Relaxed structures from a DFT study of RuH2(PF3)4 adsorbed on Ru(0001) precovered with 5.7 CO per nm²

They can include metastable forms and reference structures, such as a clean host or a free molecule. Learned potentials proposed many of the starting structures, and made any amorphous part.

A slab (C9F12H2O9P4Ru101), relaxed in rev-vdW-DF2 with the first 50 atoms held:
137
Lattice="13.5531 0 0 -6.7765 11.7373 0 0 0 27.5" pbc="T T F"
Ru 0 1.565 6
Ru 2.711 1.565 6
Ru 5.421 1.565 6
Ru 8.132 1.565 6
Ru 10.842 1.565 6
Ru -1.355 3.912 6
Ru 1.355 3.912 6
Ru 4.066 3.912 6
Ru 6.777 3.912 6
Ru 9.487 3.912 6
Ru -2.711 6.26 6
Ru 0 6.26 6
Ru 2.711 6.26 6
Ru 5.421 6.26 6
Ru 8.132 6.26 6
Ru -4.066 8.607 6
Ru -1.355 8.607 6
Ru 1.355 8.607 6
Ru 4.066 8.607 6
Ru 6.776 8.607 6
Ru -5.421 10.955 6
Ru -2.711 10.955 6
Ru 0 10.955 6
Ru 2.711 10.955 6
Ru 5.421 10.955 6
Ru 1.355 0.782 8.138
Ru 4.066 0.782 8.138
Ru 6.777 0.782 8.138
Ru 9.487 0.782 8.138
Ru 12.198 0.782 8.138
Ru 0 3.13 8.138
Ru 2.711 3.13 8.138
Ru 5.421 3.13 8.138
Ru 8.132 3.13 8.138
Ru 10.843 3.13 8.138
Ru -1.355 5.477 8.138
Ru 1.355 5.477 8.138
Ru 4.066 5.477 8.138
Ru 6.777 5.477 8.138
Ru 9.487 5.477 8.138
Ru -2.711 7.825 8.138
Ru 0 7.825 8.138
Ru 2.711 7.825 8.138
Ru 5.421 7.825 8.138
Ru 8.132 7.825 8.138
Ru -4.066 10.172 8.138
Ru -1.355 10.172 8.138
Ru 1.355 10.172 8.138
Ru 4.066 10.172 8.138
Ru 6.777 10.172 8.138
Ru 1.348 3.897 10.244
Ru 5.427 6.243 10.242
Ru 2.715 6.266 10.236
Ru -4.066 8.601 10.249
Ru -2.702 10.946 10.239
Ru -0.021 1.561 10.301
Ru 2.711 1.562 10.274
Ru 5.42 1.563 10.267
Ru 8.138 1.557 10.261
Ru 10.851 1.576 10.259
Ru -1.344 3.905 10.286
Ru 4.056 3.924 10.259
Ru 6.783 3.916 10.263
Ru 9.485 3.912 10.276
Ru -2.713 6.261 10.258
Ru -0.006 6.267 10.258
Ru 8.133 6.255 10.254
Ru -1.341 8.62 10.263
Ru 1.356 8.598 10.281
Ru 4.052 8.622 10.255
Ru 6.782 8.608 10.257
Ru -5.426 10.955 10.259
Ru -0.004 10.954 10.285
Ru 2.721 10.967 10.278
Ru 5.419 10.97 10.291
Ru 1.355 0.791 12.324
Ru 0.047 3.138 12.338
Ru -1.345 5.49 12.316
Ru 4.042 5.497 12.296
Ru 9.509 5.469 12.31
Ru 4.038 10.169 12.319
Ru 6.783 10.16 12.308
Ru 4.038 0.81 12.356
Ru 6.805 0.775 12.368
Ru 9.504 0.834 12.387
Ru 2.702 3.107 12.356
Ru 8.116 3.112 12.361
Ru 10.842 3.179 12.364
Ru 1.36 5.446 12.433
Ru 6.767 5.478 12.367
Ru -2.668 7.833 12.428
Ru 0.003 7.798 12.362
Ru 2.722 7.809 12.366
Ru 5.395 7.791 12.402
Ru 8.131 7.798 12.401
Ru -4.053 10.209 12.415
Ru -1.373 10.191 12.377
Ru 5.39 3.115 12.457
Ru 1.352 10.196 12.482
Ru 12.235 0.706 12.633
H -1.347 2.421 13.484
C 6.655 3.92 13.833
C 1.52 8.646 13.84
C -0.026 11.022 13.839
C 4.209 2.345 13.914
H 9.456 1.396 14.097
C 5.041 7.509 14.25
C 1.621 5.333 14.305
C 8.13 7.766 14.3
C -2.306 7.995 14.282
C -4.026 10.674 14.257
F 6.524 10.188 14.502
P 5.313 11.424 14.673
F 9.294 5.115 14.831
Ru 10.976 1.958 14.916
F 4.158 10.312 14.851
O 6.815 3.995 15.011
O 1.403 8.453 15.007
O -0.191 11.091 15.017
O 4.001 2.254 15.074
F -1.89 5.188 15.059
P 10.485 4.134 15.254
O 1.803 5.282 15.446
O 4.855 7.34 15.38
O -2.113 8.103 15.418
O -4.031 10.918 15.388
O 8.127 7.755 15.453
F 0.618 1.812 15.807
F 5.784 11.39 16.218
P -0.785 2.34 16.276
P 9.605 1.221 16.53
F 8.155 1.801 16.484
F -0.36 3.805 16.626
F 2.489 11.441 16.651
F 10.281 4.401 16.805
F -0.816 1.789 17.735
F 9.945 1.521 18.029

A slab (C9F12H2O9P4Ru101), relaxed in rev-vdW-DF2 with the first 50 atoms held:
137
Lattice="13.5531 0 0 -6.7765 11.7373 0 0 0 27.5" pbc="T T F"
Ru 0 1.565 6
Ru 2.711 1.565 6
Ru 5.421 1.565 6
Ru 8.132 1.565 6
Ru 10.842 1.565 6
Ru -1.355 3.912 6
Ru 1.355 3.912 6
Ru 4.066 3.912 6
Ru 6.777 3.912 6
Ru 9.487 3.912 6
Ru -2.711 6.26 6
Ru 0 6.26 6
Ru 2.711 6.26 6
Ru 5.421 6.26 6
Ru 8.132 6.26 6
Ru -4.066 8.607 6
Ru -1.355 8.607 6
Ru 1.355 8.607 6
Ru 4.066 8.607 6
Ru 6.776 8.607 6
Ru -5.421 10.955 6
Ru -2.711 10.955 6
Ru 0 10.955 6
Ru 2.711 10.955 6
Ru 5.421 10.955 6
Ru 1.355 0.782 8.138
Ru 4.066 0.782 8.138
Ru 6.777 0.782 8.138
Ru 9.487 0.782 8.138
Ru 12.198 0.782 8.138
Ru 0 3.13 8.138
Ru 2.711 3.13 8.138
Ru 5.421 3.13 8.138
Ru 8.132 3.13 8.138
Ru 10.843 3.13 8.138
Ru -1.355 5.477 8.138
Ru 1.355 5.477 8.138
Ru 4.066 5.477 8.138
Ru 6.777 5.477 8.138
Ru 9.487 5.477 8.138
Ru -2.711 7.825 8.138
Ru 0 7.825 8.138
Ru 2.711 7.825 8.138
Ru 5.421 7.825 8.138
Ru 8.132 7.825 8.138
Ru -4.066 10.172 8.138
Ru -1.355 10.172 8.138
Ru 1.355 10.172 8.138
Ru 4.066 10.172 8.138
Ru 6.777 10.172 8.138
Ru 5.431 1.574 10.244
Ru 5.427 6.238 10.241
Ru 2.721 6.262 10.231
Ru -4.066 8.613 10.245
Ru 8.141 1.543 10.265
Ru -0.016 1.559 10.301
Ru 2.708 1.571 10.259
Ru 10.854 1.568 10.267
Ru -1.343 3.909 10.271
Ru 1.362 3.905 10.257
Ru 4.056 3.913 10.273
Ru 6.769 3.911 10.299
Ru 9.488 3.914 10.267
Ru -2.718 6.264 10.254
Ru -0.011 6.274 10.25
Ru 8.137 6.257 10.251
Ru -1.336 8.62 10.278
Ru 1.358 8.6 10.27
Ru 4.054 8.624 10.258
Ru 6.78 8.604 10.254
Ru -2.709 10.94 10.257
Ru -5.418 10.965 10.268
Ru -0.009 10.967 10.259
Ru 2.732 10.972 10.277
Ru 5.427 10.969 10.293
Ru 1.367 0.778 12.331
Ru 0.038 3.15 12.343
Ru 10.86 3.171 12.332
Ru -1.355 5.5 12.308
Ru 9.513 5.482 12.307
Ru -0.003 7.801 12.33
Ru -4.067 10.187 12.306
Ru 4.052 10.171 12.331
Ru 6.815 10.155 12.31
Ru 4.041 0.769 12.424
Ru 6.782 0.786 12.37
Ru 9.51 0.811 12.38
Ru 2.683 3.108 12.379
Ru 8.136 3.113 12.39
Ru 1.324 5.483 12.417
Ru 4.039 5.503 12.367
Ru 6.798 5.502 12.36
Ru 2.725 7.827 12.362
Ru 5.399 7.787 12.399
Ru 8.139 7.825 12.414
Ru -2.675 7.851 12.43
Ru -1.371 10.186 12.36
Ru 5.434 3.109 12.473
Ru 1.37 10.174 12.487
Ru 12.234 0.717 12.719
H -1.302 2.495 13.54
H 9.57 2.266 13.665
C 6.85 3.892 13.822
C 3.998 3.958 13.796
C 0.141 11.032 13.856
C 1.875 8.905 13.96
C 5.069 7.489 14.249
C 3.873 0.7 14.316
C 1.28 5.592 14.31
C 8.164 7.814 14.307
C -2.344 8.219 14.26
F 6.644 10.11 14.61
P 5.52 11.328 14.608
F 9.343 5.282 14.836
Ru 10.994 2.344 14.925
O 3.888 3.975 14.982
O 6.879 4.078 14.999
F 4.317 10.371 15.034
O -0.131 11.065 15.012
O 1.847 8.683 15.118
F -1.884 5.506 15.245
P 10.535 4.42 15.442
O 4.907 7.329 15.384
O -2.172 8.431 15.386
O 3.756 0.663 15.464
O 1.264 5.66 15.462
O 8.175 7.816 15.462
F 0.594 2.151 15.946
F 8.047 1.67 16.123
F 5.97 11.651 16.105
P 9.568 1.445 16.407
P -0.861 2.528 16.4
F 2.751 11.656 16.756
F 10.209 4.737 16.946
F -0.54 3.963 16.95
F -0.927 1.816 17.793
F 9.63 2.007 17.873

A slab (C9F12H2O9P4Ru101), relaxed in rev-vdW-DF2 with the first 50 atoms held:
137
Lattice="13.5531 0 0 -6.7765 11.7373 0 0 0 27.5" pbc="T T F"
Ru 0 1.565 6
Ru 2.711 1.565 6
Ru 5.421 1.565 6
Ru 8.132 1.565 6
Ru 10.842 1.565 6
Ru -1.355 3.912 6
Ru 1.355 3.912 6
Ru 4.066 3.912 6
Ru 6.777 3.912 6
Ru 9.487 3.912 6
Ru -2.711 6.26 6
Ru 0 6.26 6
Ru 2.711 6.26 6
Ru 5.421 6.26 6
Ru 8.132 6.26 6
Ru -4.066 8.607 6
Ru -1.355 8.607 6
Ru 1.355 8.607 6
Ru 4.066 8.607 6
Ru 6.776 8.607 6
Ru -5.421 10.955 6
Ru -2.711 10.955 6
Ru 0 10.955 6
Ru 2.711 10.955 6
Ru 5.421 10.955 6
Ru 1.355 0.782 8.138
Ru 4.066 0.782 8.138
Ru 6.777 0.782 8.138
Ru 9.487 0.782 8.138
Ru 12.198 0.782 8.138
Ru 0 3.13 8.138
Ru 2.711 3.13 8.138
Ru 5.421 3.13 8.138
Ru 8.132 3.13 8.138
Ru 10.843 3.13 8.138
Ru -1.355 5.477 8.138
Ru 1.355 5.477 8.138
Ru 4.066 5.477 8.138
Ru 6.777 5.477 8.138
Ru 9.487 5.477 8.138
Ru -2.711 7.825 8.138
Ru 0 7.825 8.138
Ru 2.711 7.825 8.138
Ru 5.421 7.825 8.138
Ru 8.132 7.825 8.138
Ru -4.066 10.172 8.138
Ru -1.355 10.172 8.138
Ru 1.355 10.172 8.138
Ru 4.066 10.172 8.138
Ru 6.777 10.172 8.138
Ru 1.356 3.899 10.243
Ru 2.704 6.264 10.24
Ru 5.431 6.257 10.248
Ru -4.065 8.603 10.247
Ru -2.703 10.946 10.236
Ru -0.023 1.561 10.301
Ru 2.711 1.565 10.281
Ru 5.424 1.565 10.275
Ru 8.137 1.552 10.253
Ru 10.853 1.576 10.258
Ru -1.347 3.904 10.284
Ru 4.054 3.918 10.25
Ru 6.777 3.917 10.255
Ru 9.488 3.908 10.273
Ru 8.14 6.249 10.265
Ru -2.715 6.261 10.261
Ru -0.008 6.269 10.262
Ru -1.341 8.62 10.263
Ru 1.36 8.601 10.286
Ru 4.052 8.612 10.265
Ru 6.78 8.604 10.257
Ru -5.425 10.956 10.258
Ru -0.005 10.952 10.282
Ru 2.72 10.964 10.271
Ru 5.416 10.978 10.286
Ru 1.358 0.799 12.326
Ru 0.043 3.131 12.339
Ru -1.352 5.491 12.314
Ru 9.506 5.465 12.31
Ru 5.412 7.819 12.297
Ru 4.044 10.156 12.317
Ru 6.77 10.152 12.293
Ru 4.039 0.804 12.362
Ru 6.807 0.766 12.369
Ru 9.502 0.828 12.384
Ru 2.691 3.094 12.364
Ru 5.391 3.112 12.445
Ru 8.122 3.1 12.359
Ru 10.841 3.172 12.379
Ru 1.323 5.449 12.427
Ru 4.067 5.531 12.411
Ru 6.769 5.479 12.365
Ru -2.674 7.83 12.425
Ru -0.005 7.8 12.359
Ru 2.74 7.821 12.376
Ru 8.11 7.793 12.411
Ru -4.06 10.205 12.412
Ru -1.38 10.187 12.373
Ru 1.354 10.189 12.489
Ru 12.233 0.703 12.651
H -1.357 2.405 13.504
C 6.737 3.845 13.81
C -0.022 11.013 13.839
C 4.199 2.333 13.903
C 1.561 8.681 13.858
H 9.452 1.245 14.117
C 1.227 5.327 14.311
C 4.22 5.803 14.287
C 7.89 7.654 14.291
C -2.436 7.948 14.302
C -4.085 10.629 14.263
F 6.443 10.056 14.434
F 9.309 5.177 14.713
P 5.322 11.412 14.669
Ru 10.923 1.922 14.937
O 6.866 3.949 14.992
O 1.426 8.45 15.016
F 4.172 10.337 14.985
O -0.208 11.064 15.015
O 3.998 2.265 15.067
F -1.899 5.122 15.083
P 10.425 4.112 15.198
O 4.323 5.953 15.428
O 7.766 7.579 15.437
O -2.308 8.025 15.448
O -4.12 10.858 15.397
O 1.185 5.264 15.464
F 0.535 2.061 15.92
F 6.008 11.434 16.12
F 8.049 1.669 16.389
P -0.931 2.338 16.401
P 9.536 1.222 16.544
F 10.104 4.399 16.726
F 2.539 11.437 16.81
F -0.719 3.778 16.973
F 12.622 1.601 17.778
F 9.785 1.695 18.018

A slab (C9F12H2O9P4Ru101), relaxed in rev-vdW-DF2 with the first 50 atoms held:
137
Lattice="13.5531 0 0 -6.7765 11.7373 0 0 0 27.5" pbc="T T F"
Ru 0 1.565 6
Ru 2.711 1.565 6
Ru 5.421 1.565 6
Ru 8.132 1.565 6
Ru 10.842 1.565 6
Ru -1.355 3.912 6
Ru 1.355 3.912 6
Ru 4.066 3.912 6
Ru 6.777 3.912 6
Ru 9.487 3.912 6
Ru -2.711 6.26 6
Ru 0 6.26 6
Ru 2.711 6.26 6
Ru 5.421 6.26 6
Ru 8.132 6.26 6
Ru -4.066 8.607 6
Ru -1.355 8.607 6
Ru 1.355 8.607 6
Ru 4.066 8.607 6
Ru 6.776 8.607 6
Ru -5.421 10.955 6
Ru -2.711 10.955 6
Ru 0 10.955 6
Ru 2.711 10.955 6
Ru 5.421 10.955 6
Ru 1.355 0.782 8.138
Ru 4.066 0.782 8.138
Ru 6.777 0.782 8.138
Ru 9.487 0.782 8.138
Ru 12.198 0.782 8.138
Ru 0 3.13 8.138
Ru 2.711 3.13 8.138
Ru 5.421 3.13 8.138
Ru 8.132 3.13 8.138
Ru 10.843 3.13 8.138
Ru -1.355 5.477 8.138
Ru 1.355 5.477 8.138
Ru 4.066 5.477 8.138
Ru 6.777 5.477 8.138
Ru 9.487 5.477 8.138
Ru -2.711 7.825 8.138
Ru 0 7.825 8.138
Ru 2.711 7.825 8.138
Ru 5.421 7.825 8.138
Ru 8.132 7.825 8.138
Ru -4.066 10.172 8.138
Ru -1.355 10.172 8.138
Ru 1.355 10.172 8.138
Ru 4.066 10.172 8.138
Ru 6.777 10.172 8.138
Ru 8.142 1.55 10.248
Ru 1.351 3.9 10.246
Ru 2.722 6.259 10.239
Ru -4.067 8.603 10.25
Ru -0.016 1.562 10.304
Ru 2.714 1.56 10.264
Ru 5.418 1.567 10.257
Ru 10.853 1.579 10.26
Ru -1.347 3.906 10.282
Ru 4.059 3.922 10.269
Ru 6.779 3.907 10.284
Ru 9.489 3.911 10.268
Ru 5.424 6.232 10.25
Ru -2.713 6.263 10.258
Ru -0.009 6.271 10.254
Ru 8.133 6.256 10.258
Ru -1.342 8.624 10.267
Ru 1.358 8.602 10.278
Ru 4.052 8.619 10.253
Ru 6.784 8.609 10.257
Ru -2.703 10.945 10.253
Ru -5.429 10.955 10.259
Ru -0.002 10.957 10.275
Ru 2.723 10.968 10.278
Ru 5.423 10.971 10.292
Ru 1.38 0.805 12.328
Ru 4.061 0.804 12.31
Ru 0.052 3.139 12.337
Ru -1.35 5.493 12.311
Ru 9.51 5.47 12.308
Ru 4.042 10.172 12.319
Ru 6.783 10.161 12.308
Ru 6.782 0.792 12.367
Ru 9.509 0.837 12.384
Ru 2.68 3.097 12.383
Ru 8.118 3.108 12.363
Ru 10.844 3.182 12.371
Ru 1.329 5.468 12.417
Ru 4.037 5.498 12.358
Ru 6.789 5.496 12.36
Ru -2.667 7.833 12.427
Ru 0.003 7.804 12.351
Ru 2.719 7.818 12.365
Ru 5.393 7.788 12.4
Ru 8.133 7.806 12.406
Ru -4.051 10.213 12.42
Ru -1.374 10.197 12.375
Ru 5.421 3.11 12.472
Ru 1.353 10.197 12.478
Ru 12.239 0.712 12.632
H -1.345 2.419 13.49
C 4.021 3.793 13.827
C 6.827 3.843 13.823
C 0.003 11.033 13.836
C 1.609 8.726 13.873
H 9.462 1.365 14.096
C 1.297 5.491 14.312
C 5.05 7.522 14.254
C 8.144 7.792 14.305
C -2.298 7.984 14.281
C -4.007 10.695 14.256
F 6.527 10.18 14.485
P 5.324 11.434 14.671
F 9.34 5.173 14.779
Ru 10.967 1.952 14.925
F 4.17 10.324 14.868
O 3.904 3.969 14.997
O 6.895 4.025 14.999
O 1.492 8.526 15.036
O -0.191 11.083 15.011
F -1.858 5.163 15.075
P 10.484 4.14 15.231
O 4.875 7.372 15.387
O -2.098 8.086 15.416
O -3.992 10.956 15.384
O 1.288 5.521 15.465
O 8.146 7.789 15.458
F 0.593 1.893 15.88
F 5.835 11.4 16.201
P -0.84 2.333 16.345
F 8.103 1.747 16.408
P 9.573 1.23 16.52
F 2.514 11.443 16.699
F -0.491 3.79 16.797
F 10.226 4.414 16.773
F -0.882 1.701 17.772
F 9.853 1.607 18.014

A slab (C9F12H2O9P4Ru101), relaxed in rev-vdW-DF2 with the first 50 atoms held:
137
Lattice="13.5531 0 0 -6.7765 11.7373 0 0 0 27.5" pbc="T T F"
Ru 0 1.565 6
Ru 2.711 1.565 6
Ru 5.421 1.565 6
Ru 8.132 1.565 6
Ru 10.842 1.565 6
Ru -1.355 3.912 6
Ru 1.355 3.912 6
Ru 4.066 3.912 6
Ru 6.777 3.912 6
Ru 9.487 3.912 6
Ru -2.711 6.26 6
Ru 0 6.26 6
Ru 2.711 6.26 6
Ru 5.421 6.26 6
Ru 8.132 6.26 6
Ru -4.066 8.607 6
Ru -1.355 8.607 6
Ru 1.355 8.607 6
Ru 4.066 8.607 6
Ru 6.776 8.607 6
Ru -5.421 10.955 6
Ru -2.711 10.955 6
Ru 0 10.955 6
Ru 2.711 10.955 6
Ru 5.421 10.955 6
Ru 1.355 0.782 8.138
Ru 4.066 0.782 8.138
Ru 6.777 0.782 8.138
Ru 9.487 0.782 8.138
Ru 12.198 0.782 8.138
Ru 0 3.13 8.138
Ru 2.711 3.13 8.138
Ru 5.421 3.13 8.138
Ru 8.132 3.13 8.138
Ru 10.843 3.13 8.138
Ru -1.355 5.477 8.138
Ru 1.355 5.477 8.138
Ru 4.066 5.477 8.138
Ru 6.777 5.477 8.138
Ru 9.487 5.477 8.138
Ru -2.711 7.825 8.138
Ru 0 7.825 8.138
Ru 2.711 7.825 8.138
Ru 5.421 7.825 8.138
Ru 8.132 7.825 8.138
Ru -4.066 10.172 8.138
Ru -1.355 10.172 8.138
Ru 1.355 10.172 8.138
Ru 4.066 10.172 8.138
Ru 6.777 10.172 8.138
Ru 0.017 1.573 10.262
Ru 2.711 1.555 10.257
Ru 5.418 1.571 10.29
Ru 8.13 1.552 10.251
Ru 10.827 1.575 10.264
Ru -1.355 3.892 10.268
Ru 1.335 3.925 10.267
Ru 4.071 3.904 10.275
Ru 6.769 3.905 10.274
Ru 9.506 3.925 10.264
Ru 2.705 6.245 10.262
Ru 8.135 6.245 10.26
Ru -2.726 6.269 10.267
Ru 0.016 6.269 10.268
Ru 5.421 6.265 10.271
Ru -4.061 8.604 10.258
Ru -1.357 8.59 10.275
Ru 1.349 8.604 10.259
Ru 4.063 8.613 10.268
Ru 6.778 8.615 10.267
Ru 5.425 10.943 10.275
Ru -5.439 10.951 10.26
Ru -2.704 10.962 10.274
Ru -0.006 10.959 10.266
Ru 2.727 10.952 10.253
Ru 1.352 0.768 12.324
Ru 9.472 0.777 12.314
Ru -0.006 3.12 12.326
Ru 10.846 3.137 12.323
Ru 1.351 5.471 12.328
Ru 4.097 5.47 12.324
Ru 6.753 5.473 12.323
Ru 9.489 5.472 12.324
Ru -2.689 7.825 12.328
Ru -0.019 7.836 12.331
Ru 5.425 7.812 12.324
Ru -1.337 10.137 12.321
Ru 4.086 10.155 12.327
Ru 6.768 10.172 12.335
Ru 4.037 0.783 12.394
Ru 6.803 0.777 12.387
Ru 12.188 0.781 12.424
Ru 2.682 3.143 12.447
Ru 8.165 3.142 12.442
Ru 5.424 3.168 12.394
Ru -1.352 5.485 12.446
Ru 2.722 7.793 12.447
Ru 8.121 7.796 12.449
Ru -4.036 10.186 12.432
Ru 1.344 10.186 12.447
C 5.429 1.49 13.778
C 11.615 0.742 14.22
C 2.628 3.23 14.34
C 8.311 3.183 14.334
C -1.393 5.653 14.331
C 2.781 7.585 14.329
C 8.079 7.656 14.337
C -3.534 10.24 14.261
C 1.302 10.428 14.328
O 5.427 1.576 14.97
O 11.233 0.716 15.319
O -3.199 10.245 15.37
O 8.398 3.201 15.486
O 2.615 3.285 15.495
O -1.424 5.785 15.48
O 2.816 7.469 15.48
O 8.059 7.576 15.491
O 1.286 10.568 15.476
F 1.188 0.321 15.812
F -0.35 2.933 15.908
F 6.382 10.326 16.16
P -6.349 11.368 17.026
F 11.187 3.289 17.117
P -0.896 2.797 17.395
F -5.203 10.393 17.48
F 3.853 10.471 17.716
F 9.701 0.913 18.017
F -0.312 4.146 17.953
P 10.912 0.053 18.522
Ru 12.985 0.906 18.595
F 2.622 0.726 19.455
F 1.828 2.967 19.633
H 6.356 11.385 19.648
P 1.275 1.497 19.704
H 12.294 1.697 19.866
F 3.537 11.346 19.9
F 1.219 1.355 21.263
